Relaxed surfaces of Ba4GeTe2 (I-42d)

Miller indices refer to the conventional cell with roughly a = 10.2 Å, c = 10.5 Å. A slab's termination, or an adsorbate's site, needn't be the most stable one. Unless it was free, the lattice is the bulk crystal's, which may come from another functional.

A (112) slab (24 Ba, 6 Ge and 12 Te atoms), relaxed in r2SCAN+rVV10 with the first 16 atoms held:
42
Lattice="8.9308 0 0 0 14.4605 0 0 0 28.5325" pbc="T T F"
Ba 3.942 11.709 12.144
Ba 8.407 13.597 12.144
Ba 2.207 5.389 12.984
Ba 6.673 5.456 12.984
Te 8.617 2.65 13.345
Te 4.152 8.196 13.345
Ba 2.457 0.863 14.305
Ba 6.922 9.982 14.305
Te 1.25 11.811 14.479
Te 5.715 13.495 14.479
Ge 4.164 3.615 14.973
Ge 8.63 7.23 14.973
Ba 6.663 1.841 16.215
Ba 2.198 9.005 16.215
Ba 0.864 4.478 16.388
Ba 5.33 6.367 16.388
Ba 6.609 4.127 8.206
Ba 0.656 12.531 8.827
Ba 5.089 12.871 8.843
Te 7.435 1.01 8.967
Te 2.957 10.103 9.022
Ba 1.305 2.663 10.136
Te 8.57 5.992 10.067
Ba 5.552 8.268 10.077
Te 4.208 4.753 10.233
Ge 7.195 11.017 10.705
Ge 2.747 14.376 10.802
Ba 0.781 8.998 11.593
Ba 5.286 1.766 11.907
Ba 3.593 12.588 17.083
Te 5.641 9.767 17.524
Ba 7.925 12.515 17.624
Te 1.01 0.979 17.778
Ba 3.831 3.023 18.448
Ba 8.451 7.967 18.623
Te 7.077 4.56 18.74
Te 2.622 6.363 18.718
Ge 5.346 0.129 18.993
Ge 1.438 10.869 19.098
Ba 3.732 9.15 20.212
Ba 7.647 1.668 20.304
Ba 2.555 13.661 20.423

A (001) slab (16 Ba, 4 Ge and 8 Te atoms), relaxed in r2SCAN+rVV10:
28
Lattice="10.2251 0 0 0 10.2251 0 0 0 26.2848" pbc="T T F"
Te 2.335 6.425 7.883
Ba 9.459 7.391 8.645
Ba 1.016 3.31 8.787
Ba 3.016 9.483 9.478
Ge 10.196 0.202 9.584
Ba 7.139 0.757 9.922
Te 4.075 2.509 10.414
Te 6.318 7.754 10.444
Ba 3.215 5.841 11.096
Ba 6.939 4.558 11.662
Ge 10.221 5.11 11.712
Ba 0.689 1.911 12.321
Ba 9.517 8.337 12.357
Te 2.58 8.972 12.986
Te 7.692 1.253 13.299
Ba 4.404 1.889 13.927
Ba 5.802 8.314 13.964
Ge 5.109 5.115 14.572
Ba 1.827 5.667 14.623
Ba 8.327 4.384 15.189
Te 1.205 2.471 15.841
Te 9.188 7.717 15.871
Ba 2.026 9.468 16.363
Ge 5.084 10.023 16.701
Ba 8.129 0.742 16.807
Ba 6.128 6.915 17.498
Ba 4.346 2.834 17.64
Te 7.447 3.8 18.402

A (112) slab (24 Ba, 6 Ge and 12 Te atoms), relaxed in r2SCAN+rVV10 with the first 14 atoms held:
42
Lattice="8.9308 0 0 0 14.4605 0 0 0 27.6925" pbc="T T F"
Ba 2.207 5.389 12.144
Ba 6.673 5.456 12.144
Te 8.617 2.65 12.505
Te 4.152 8.196 12.505
Ba 2.457 0.863 13.465
Ba 6.922 9.982 13.465
Te 1.25 11.811 13.639
Te 5.715 13.495 13.639
Ge 4.164 3.615 14.133
Ge 8.63 7.23 14.133
Ba 6.663 1.841 15.375
Ba 2.198 9.005 15.375
Ba 0.864 4.478 15.548
Ba 5.33 6.367 15.548
Ba 0.681 12.494 8.057
Ba 5.147 12.812 8.057
Te 7.484 0.768 8.258
Te 3.018 10.077 8.258
Ba 1.112 2.855 9.105
Ba 5.577 7.99 9.105
Te 4.157 4.793 9.487
Te 8.623 6.052 9.487
Ge 7.17 10.938 10.064
Ge 2.705 14.368 10.064
Ba 5.298 1.919 10.746
Ba 0.833 8.927 10.746
Ba 3.924 11.623 11.336
Ba 8.39 13.683 11.336
Ba 3.643 12.643 16.282
Ba 8.109 12.663 16.282
Te 1.15 0.974 16.974
Te 5.616 9.871 16.974
Ba 3.907 3.004 17.609
Ba 8.373 7.841 17.609
Te 7.079 4.519 17.894
Te 2.614 6.327 17.894
Ge 1.087 10.964 18.389
Ge 5.552 14.342 18.389
Ba 7.825 1.718 19.501
Ba 3.36 9.128 19.501
Ba 7.031 11.68 19.745
Ba 2.565 13.626 19.745

A (100) slab (24 Ba, 6 Ge and 12 Te atoms), relaxed in r2SCAN+rVV10 with the first 19 atoms held:
42
Lattice="10.2251 0 0 0 10.4848 0 0 0 31.1377" pbc="T T F"
Te 2.556 6.553 12.291
Ba 5.804 5.704 13.013
Ba 9.534 7.402 13.013
Te 9.034 3.932 13.657
Te 6.303 9.174 13.657
Ba 9.534 0.462 14.301
Ba 5.804 2.16 14.301
Te 2.556 1.311 15.022
Ba 1.912 4.781 15.522
Ba 3.2 8.325 15.522
Ge 5.113 5.242 16.213
Ge 0 7.864 16.213
Ba 8.313 4.781 16.904
Ba 7.025 8.325 16.904
Te 7.669 1.311 17.404
Ba 0.691 0.462 18.125
Ba 4.421 2.16 18.125
Te 1.191 3.932 18.769
Te 3.922 9.174 18.769
Ba 2.557 1.31 8.541
Te 1.183 4.369 8.632
Te 3.935 8.738 8.631
Ba 4.451 5.4 9.272
Ba 0.666 7.707 9.272
Te 7.671 6.554 10.126
Ba 8.433 3.173 10.282
Ba 6.909 9.935 10.282
Ge 0.088 0.192 10.955
Ge 5.031 2.432 10.96
Ba 1.883 3.163 11.888
Ba 3.233 9.943 11.885
Ba 4.319 5.807 19.288
Ba 0.557 7.381 19.683
Te 7.549 6.406 20.338
Ba 8.321 2.914 20.449
Ba 7.105 9.919 20.916
Ge 0.037 0.307 21.202
Ge 5.075 2.284 21.372
Ba 1.932 3.079 21.959
Ba 3.014 9.895 22
Te 2.782 6.456 22.418
Ba 5.701 4.928 22.983

A (101) slab (32 Ba, 8 Ge and 16 Te atoms), relaxed in r2SCAN+rVV10 with the first 26 atoms held:
56
Lattice="8.9308 0 0 2.7762 16.7677 0 0 0 30.4406" pbc="T T F"
Ba 5.33 0.182 12.303
Ba 2.253 8.566 12.303
Ge 1.087 5.476 12.475
Ge 6.941 13.86 12.475
Ba 8.31 2.765 13.292
Ba 6.718 6.937 13.259
Ba 5.233 11.149 13.292
Ba 3.641 15.321 13.259
Te 2.638 1.276 14.368
Ba 3.586 4.575 14.444
Te 8.492 9.66 14.368
Ba 9.439 12.959 14.444
Te 4.026 8.207 15.22
Te 9.88 16.591 15.22
Ba 9.699 6.542 15.996
Ba 6.621 14.926 15.996
Te 6.928 4.516 16.073
Te 3.851 12.9 16.073
Ba 0.518 1.97 17.148
Ba 6.372 10.354 17.148
Ba 4.984 1.913 17.182
Ba 1.906 10.297 17.182
Ge 2.475 4.507 17.965
Ge 8.329 12.891 17.965
Ba 4.974 6.666 18.138
Ba 10.827 15.05 18.138
Te 0.916 4.012 7.988
Ba 7.157 2.006 8.675
Te 4.352 0.086 8.837
Te 10.101 8.733 8.895
Ba 3.941 10.442 8.882
Ba 3.261 6.009 9.745
Ba 8.008 6.185 9.783
Ba 9.327 14.455 9.887
Ba 4.833 14.669 9.854
Ba 2.192 2.269 10.55
Ge 8.576 0.05 10.774
Ge 5.468 8.599 10.805
Ba 8.077 10.618 10.884
Te 5.559 3.831 11.361
Te 2.485 12.232 11.494
Te 8.369 8.175 19.022
Te 5.233 16.514 19.023
Ge 6.886 1.202 19.601
Ba 4.91 12.92 19.601
Ge 3.852 9.784 19.671
Ba 8.014 4.354 19.833
Ba 3.8 2.879 20.64
Ba 9.883 11.165 20.606
Ba 8.127 15.363 20.559
Ba 2.165 6.674 20.687
Te 5.371 5.743 21.525
Ba 6.124 8.884 21.582
Te 11.214 14.056 21.615
Ba 0.219 0.616 21.747
Te 1.121 3.822 22.451

A (211) slab (24 Ba, 6 Ge and 12 Te atoms), relaxed in r2SCAN+rVV10 with the first 16 atoms held:
42
Lattice="8.9308 0 0 0.3011 14.6422 0 0 0 28.0331" pbc="T T F"
Ba 4.688 2.469 11.75
Ba 6.432 7.344 12.092
Ba 1.707 5.201 12.184
Ba 3.646 13.701 12.639
Ba 8.111 13.668 12.581
Ge 1.388 1.665 13.2
Te 5.992 10.878 13.235
Ba 7.82 3.621 14.129
Te 4.478 5.248 14.212
Ge 8.931 7.141 14.248
Ba 3.3 8.797 14.299
Te 1.526 11.71 14.7
Te 5.866 0.726 14.843
Ba 3.095 2.443 15.922
Ba 7.765 9.73 15.942
Ba 0.579 14.605 16.283
Ba 8.036 12.001 8.123
Ba 3.663 0.431 8.169
Ba 5.179 6.449 8.529
Ba 0.546 6.677 8.649
Te 2.791 3.747 8.874
Ge 7.285 8.956 9.085
Te 1.806 12.874 9.845
Ba 4.833 10.929 10.042
Ge 6.278 14.198 9.973
Ba 0.128 1.614 10.071
Te 7.35 4.521 10.411
Te 3.04 8.024 10.608
Ba 0.302 9.805 11.833
Ba 4.824 12.382 16.305
Ba 6.356 6.245 17.182
Ba 1.978 6.419 17.22
Ge 4.408 9.091 17.293
Te 8.689 3.318 17.462
Ge 3.165 14.393 18.199
Te 7.628 12.587 18.343
Ba 1.852 11.094 18.448
Ba 5.822 1.118 18.509
Te 4.171 4.149 18.86
Te 8.71 8.237 19.016
Ba 6.038 9.982 19.821
Ba 1.746 2.102 19.903

A (103) slab (32 Ba, 8 Ge and 16 Te atoms), relaxed in r2SCAN+rVV10 with the first 25 atoms held:
56
Lattice="10.2251 0 0 5.1126 16.2088 0 0 0 29.4918" pbc="T T F"
Te 12.781 9.779 12.707
Ge 5.113 13.914 12.679
Ba 7.025 3.896 12.845
Ba 10.916 6.569 12.907
Ba 8.313 14.718 12.892
Te 6.303 0.548 13.092
Ba 3.2 2.588 13.293
Ba 5.804 10.737 13.277
Ba 12.137 13.41 13.339
Ge 10.225 3.391 13.506
Te 7.669 7.526 13.477
Ba 4.421 7.118 14.514
Te 9.034 11.919 14.746
Ba 9.534 0.512 14.978
Te 2.556 0.104 16.014
Ge 5.113 4.239 15.986
Ba 8.313 5.042 16.199
Ba 12.137 10.429 16.152
Ba 5.804 13.102 16.214
Te 11.416 7.082 16.399
Ba 5.804 1.061 16.584
Ba 1.912 3.734 16.646
Ba 8.313 9.121 16.6
Ge 5.113 9.924 16.813
Te 12.781 14.059 16.785
Ba 9.423 10.276 8.071
Te 7.746 3.125 9.438
Ge 10.277 7.623 9.607
Te 6.217 10.171 9.563
Ba 7.075 13.643 9.594
Ba 5.716 0.188 9.686
Ba 3.137 8.183 9.732
Ba 11.047 4.232 9.824
Ba 7.246 6.689 9.992
Te 2.494 0.903 10.126
Ba 13.496 12.265 10.178
Ge 10.237 13.025 10.178
Ba 9.55 0.827 11.342
Te 3.947 5.422 11.358
Ba 9.519 10.166 11.763
Ba 9.505 13.684 17.73
Te 9.031 2.164 18.035
Ba 4.414 6.967 18.36
Te 7.712 6.655 19.231
Ge 10.053 10.859 19.185
Ba 2.094 0.897 19.54
Ba 13.333 11.493 19.529
Ba 5.891 3.448 19.649
Te 6.134 13.674 19.845
Ba 13.347 15.65 19.752
Ge 10.256 16.187 19.843
Te 2.571 4.344 19.944
Ba 10.952 7.574 20.011
Ba 6.795 10.029 19.951
Te 3.789 8.767 21.206
Ba 9.298 13.44 21.338

A (312) slab (32 Ba, 8 Ge and 16 Te atoms), relaxed in r2SCAN+rVV10 with the first 27 atoms held:
56
Lattice="8.9308 0 0 3.3784 22.3005 0 0 0 28.246" pbc="T T F"
Te 7.38 15.407 11.899
Ba 9.153 12.471 12.053
Ba 9.25 20.916 12.09
Ba 4.733 2.551 12.202
Ba 9.198 2.594 12.253
Ge 7.242 5.259 12.314
Ge 5.854 10.834 12.314
Te 1.401 8.969 12.634
Ba 4.743 7.355 12.859
Ba 6.432 18.548 12.91
Ba 10.638 16.461 13.404
Te 5.992 22.234 13.369
Ba 4.688 13.696 13.491
Te 2.789 4.646 14.105
Te 7.079 1.026 14.651
Ba 8.949 6.535 14.842
Ba 3.3 20.391 14.806
Ba 3.345 10.514 15.005
Ba 7.81 10.471 14.954
Ge 10.319 13.178 15.066
Ge 8.931 18.753 15.066
Te 4.478 16.888 15.386
Ba 7.82 15.274 15.612
Ba 6.131 4.167 15.662
Te 5.691 7.853 16.122
Ba 1.406 2.079 16.156
Ba 7.765 21.615 16.243
Ba 4.634 0.093 8.187
Ba 5.932 4.381 9.235
Te 4.427 7.528 9.273
Ge 2.946 2.57 9.633
Ba 5.175 16.925 9.625
Ba 9.468 17.202 9.663
Ge 7.258 19.492 9.703
Te 7.213 1.074 9.983
Ba 3.586 10.697 10.247
Ba 4.825 21.794 10.154
Ba 1.849 5.537 10.49
Te 2.752 14.349 10.464
Ba 7.492 8.404 10.741
Te 3.074 18.908 11.37
Te 5.795 12.58 16.771
Te 10.027 9.006 17.45
Ba 3.125 14.573 17.353
Ge 8.724 4.436 17.609
Ba 2.766 5.803 17.572
Ge 4.461 21.159 17.739
Ba 6.615 18.475 17.856
Ba 10.85 18.667 17.918
Te 4.236 2.633 18.114
Ba 8.912 12.307 18.081
Ba 7.405 1.127 18.411
Ba 7.584 7.051 18.795
Te 9.136 15.668 18.822
Te 8.766 20.739 19.523
Ba 2.704 0.272 20.021

A (332) slab (40 Ba, 10 Ge and 20 Te atoms), relaxed in r2SCAN+rVV10 with the first 30 atoms held:
70
Lattice="14.4605 0 0 0 17.3095 0 0 0 28.2858" pbc="T T F"
Te 6.265 4.041 11.839
Te 11.811 12.695 11.839
Te 9.88 0.956 12.274
Ba 2.752 2.904 12.28
Te 8.196 9.61 12.274
Ba 0.863 11.558 12.28
Ba 5.456 7.236 13.196
Ba 12.62 15.891 13.196
Ba 13.597 5.313 13.314
Ba 4.478 13.968 13.314
Ge 0 1.743 13.699
Ge 3.615 10.398 13.699
Ba 9.071 4.066 13.817
Ba 9.005 12.721 13.817
Te 4.581 0.149 14.029
Te 13.495 8.804 14.029
Te 2.65 5.719 14.464
Ba 9.982 7.667 14.469
Te 0.966 14.374 14.464
Ba 8.094 16.321 14.469
Ba 5.389 3.345 15.385
Ba 12.686 11.999 15.385
Ba 11.709 1.421 15.504
Ba 6.367 10.076 15.504
Ge 7.23 6.506 15.889
Ge 10.845 15.161 15.889
Ba 1.774 0.174 16.006
Ba 1.841 8.829 16.006
Te 11.811 4.912 16.218
Te 6.265 13.567 16.218
Ba 1.031 1.438 8.173
Ba 2.584 10.092 8.173
Ba 13.054 6.675 8.79
Ba 5.022 15.33 8.79
Ba 4.36 4.207 9.038
Ba 13.716 12.862 9.038
Ge 3.751 0.968 9.476
Te 4.784 7.79 9.541
Ge 14.324 9.623 9.476
Te 13.292 16.445 9.541
Te 0.983 4.555 9.8
Te 2.632 13.21 9.8
Ba 8.154 6.649 10.359
Ba 9.922 15.303 10.359
Ba 12.567 2.47 10.981
Ba 5.509 11.125 10.981
Ba 6.479 0.649 11.279
Ge 11.104 5.872 11.293
Ba 11.597 9.303 11.279
Ge 6.972 14.527 11.293
Ba 1.858 7.898 11.701
Ba 1.757 16.553 11.701
Te 8.27 1.793 16.454
Te 9.805 10.448 16.454
Ba 0.723 3.898 16.926
Ba 2.892 12.553 16.926
Ba 12.633 8.57 17.637
Ba 5.443 17.225 17.637
Ge 3.637 2.632 17.91
Ba 8.852 4.758 17.917
Ba 4.322 6.16 17.892
Ge 14.439 11.287 17.91
Ba 9.224 13.413 17.917
Ba 13.753 14.815 17.892
Te 13.673 1.002 18.311
Te 4.403 9.657 18.311
Te 0.902 6.796 18.795
Te 2.714 15.451 18.795
Ba 1.986 1.154 20.113
Ba 1.629 9.809 20.113

A (301) slab (64 Ba, 16 Ge and 32 Te atoms), relaxed in r2SCAN+rVV10 with the first 50 atoms held:
112
Lattice="17.3095 0 0 -6.0402 19.5378 0 0 0 28.7656" pbc="T T F"
Te 8.1 5.18 12.274
Ba 1.013 6.388 12.302
Te 5.08 14.949 12.274
Ba -2.007 16.157 12.302
Ge 11.269 8.835 12.357
Ge 8.249 18.604 12.357
Ba 8.075 1.773 12.697
Ba 16.73 1.822 12.653
Ba 5.055 11.542 12.697
Ba 13.71 11.591 12.653
Ba 4.474 0.66 12.827
Te 4.209 7.899 12.762
Ba 1.454 10.429 12.827
Te 1.189 17.668 12.762
Ba 11.591 5.585 12.872
Ba 8.571 15.354 12.872
Ge 15.161 4.687 13.167
Ba 7.699 8.455 13.222
Ge 12.141 14.456 13.167
Ba 4.679 18.224 13.222
Te 2.531 3.458 13.25
Te -0.49 13.227 13.25
Ba 14.431 7.811 13.967
Ba 11.411 17.58 13.967
Te 11.185 2.212 14.383
Te 8.165 11.981 14.383
Ba 5.346 5.003 14.798
Ba 2.326 14.771 14.798
Te 0.317 8.125 15.515
Ba 10.539 9.333 15.543
Te -2.703 17.894 15.515
Ba 7.519 19.102 15.543
Ge 6.506 2.011 15.598
Ge 3.486 11.78 15.598
Ba 0.292 4.718 15.939
Ba 8.947 4.767 15.894
Ba -2.728 14.487 15.939
Ba 5.926 14.536 15.894
Te 16.755 1.075 16.004
Te 13.735 10.844 16.004
Ba 14 3.605 16.068
Ba 3.808 8.53 16.113
Ba 10.98 13.374 16.068
Ba 0.788 18.299 16.113
Ge 7.378 7.632 16.409
Ge 4.358 17.401 16.409
Ba 2.936 1.631 16.464
Te 12.057 6.403 16.492
Ba -0.084 11.4 16.464
Te 9.037 16.172 16.492
Te 3.68 15.855 8.057
Ba 0.744 8.943 8.454
Ba -2.255 18.743 8.475
Ba 5.402 13.078 8.923
Ba 8.569 3.144 9.069
Te 15.948 2.099 9.167
Te 12.918 11.866 9.167
Ba 1.996 2.863 9.348
Ge 1.963 6.11 9.312
Ge -1.201 15.898 9.293
Ba 1.373 18.197 9.339
Te 11.818 5.227 9.365
Ba -1.042 12.688 9.372
Te 8.841 14.946 9.409
Ba 4.256 8.639 9.475
Ba 13.031 8.605 9.688
Ba 6.176 17.208 9.744
Ba 9.954 18.34 9.721
Ge 5.664 1.733 9.858
Ba 15.479 5.318 9.911
Ge 2.562 11.343 9.886
Ba 12.495 15.131 9.897
Ba 9.369 7.518 10.025
Te 7.252 10.206 10.074
Te 10.273 0.522 10.157
Ba 1.898 14.584 10.632
Ba 4.798 4.815 10.806
Te -1.313 8.992 11.125
Te -4.341 18.82 11.124
Ba 10.039 11.924 11.295
Ba 13.095 2.055 11.359
Ba 9.68 1.014 17.412
Ba 6.668 10.865 17.465
Te 3.352 5.143 17.624
Te 0.376 14.865 17.658
Ba -2.324 7.965 17.959
Ba -5.438 17.663 18.13
Te 12.889 1.33 18.605
Ba 9.692 7.619 18.743
Te 9.922 11.033 18.696
Ba 2.867 12.149 18.842
Ba 5.832 2.339 18.885
Ge -1.296 4.926 18.9
Ge -4.156 14.622 18.888
Ba 6.86 17.418 19.018
Ba 6.049 6.436 19.069
Ba 3.106 16.231 19.052
Ba 13.278 11.43 19.292
Ba 16.304 1.409 19.424
Te 8.971 4.351 19.404
Ba 1.085 7.95 19.429
Te 5.931 14.04 19.355
Ba -1.936 17.742 19.379
Ge 2.432 0.978 19.471
Ge -0.726 10.62 19.456
Te 4.306 9.203 19.598
Te 1.277 18.965 19.597
Ba 12.807 4.453 19.694
Ba 9.844 14.449 19.848
Ba 1.669 3.917 20.288
Ba -1.293 13.652 20.314
Te 9.683 17.716 20.706

A (111) slab (32 Ba, 8 Ge and 16 Te atoms), relaxed in r2SCAN+rVV10 with the first 27 atoms held:
56
Lattice="14.4605 0 0 7.2302 12.736 0 0 0 29.4183" pbc="T T F"
Ge 14.46 0.211 12.075
Te 11.811 11.32 12.126
Ba 13.597 3.794 12.309
Ba 15.324 10.124 12.364
Ba 5.456 5.709 12.523
Ba 9.071 2.479 12.59
Te 2.65 3.996 13.512
Te 13.495 7.11 13.614
Ge 18.076 8.737 13.563
Ba 18.939 12.32 13.797
Ba 9.982 5.914 13.852
Ba 5.389 1.499 14.011
Ba 9.005 11.005 14.078
Te 15.426 12.522 15
Te 11.811 2.9 15.102
Ge 7.23 4.527 15.051
Ba 15.324 1.704 15.34
Ba 6.367 8.11 15.285
Ba 12.686 10.025 15.5
Ba 16.301 6.795 15.566
Ge 3.615 0.317 16.539
Te 9.88 8.312 16.488
Te 20.725 11.426 16.59
Ba 4.478 3.9 16.774
Ba 17.212 10.23 16.828
Ba 12.62 5.815 16.988
Ba 9.005 2.585 17.054
Ba 17.063 9.461 8.053
Ba 13.046 5.883 8.18
Te 15.316 3.722 9.126
Te 4.864 7.187 9.137
Ge 14.326 8.721 9.294
Ba 13.776 12.02 9.442
Ba 7.967 5.472 9.547
Ba 12.59 1.589 9.569
Te 17.189 12.206 10.293
Ge 10.966 4.626 10.53
Te 6.173 2.631 10.637
Ba 2.673 1.552 10.914
Ba 16.385 6.578 11.004
Ba 11.574 8.091 10.981
Ba 20.059 9.964 11.084
Te 8.182 8.07 12.066
Te 15.454 4.054 17.887
Te 4.428 7.251 18.023
Ge 14.223 8.765 18.092
Ba 7.797 5.956 18.256
Ba 9.158 11.207 18.277
Ba 12.622 2.001 18.525
Ba 13.725 12.385 18.463
Ge 10.742 4.716 19.346
Te 9.921 0.039 19.357
Te 6.402 2.996 19.5
Ba 11.488 7.886 19.691
Ba 16.071 6.791 19.763
Ba 9.189 2.756 21.216

A (213) slab (32 Ba, 8 Ge and 16 Te atoms), relaxed in r2SCAN+rVV10 with the first 20 atoms held:
56
Lattice="8.9308 0 0 -3.0773 22.102 0 0 0 28.1668" pbc="T T F"
Ba -2.268 18.681 11.936
Ge -0.301 9.541 12.46
Ba 2.457 3.164 13.027
Ge 4.164 5.993 13.154
Ba 2.198 11.52 13.338
Te 5.715 1.402 13.549
Te 1.075 18.086 13.454
Ba -0.87 15.263 13.638
Ba 3.596 15.328 13.625
Te -1.827 21.852 13.872
Ba 5.33 8.965 14.014
Ba 3.845 20.024 14.053
Ba 0.864 7.112 14.377
Te 5.54 12.643 14.519
Ba 6.663 4.49 14.713
Ge 5.552 17.451 15.237
Ba -0.62 11.075 15.804
Ge 1.087 13.903 15.931
Ba -0.88 19.431 16.114
Te 1.075 3.895 16.23
Te 7.457 1.944 7.942
Ba 2.012 21.642 8.227
Ba -2.455 21.258 8.333
Ba 1.287 3.858 8.47
Te 3.978 6.002 8.472
Te -0.098 19.005 9.084
Ge 2.699 1.384 9.906
Ba 5.298 3.509 10.237
Ba 2.548 17.183 10.185
Ge 4.066 20.288 10.62
Ba 6.382 7.442 10.69
Ba 2.186 7.63 10.818
Te 4.349 10.194 10.946
Te 5.672 15.556 11.001
Ba 7.028 12.261 11.101
Ba 8.394 1.121 11.261
Te 1.204 14.092 11.29
Te -0.309 4.811 11.615
Ba 0.895 21.164 11.697
Ba 3.615 1.089 16.283
Ba 8.051 1.075 16.273
Te 2.553 9.362 16.352
Ba 3.883 6.089 16.648
Te 7.084 7.605 16.669
Ba 2.164 16.911 16.749
Ba -1.88 15.035 17.149
Ba 3.433 12.404 17.274
Te 2.511 20.615 17.494
Ge 5.502 3.173 18.013
Ba 5.352 18.991 18.52
Ba 7.835 5.16 18.714
Ge -2.025 21.973 18.659
Te -0.485 17.441 19.081
Ba 2.506 2.767 19.424
Ba 7.008 0.927 19.912
Ba 0.282 20.463 20.152
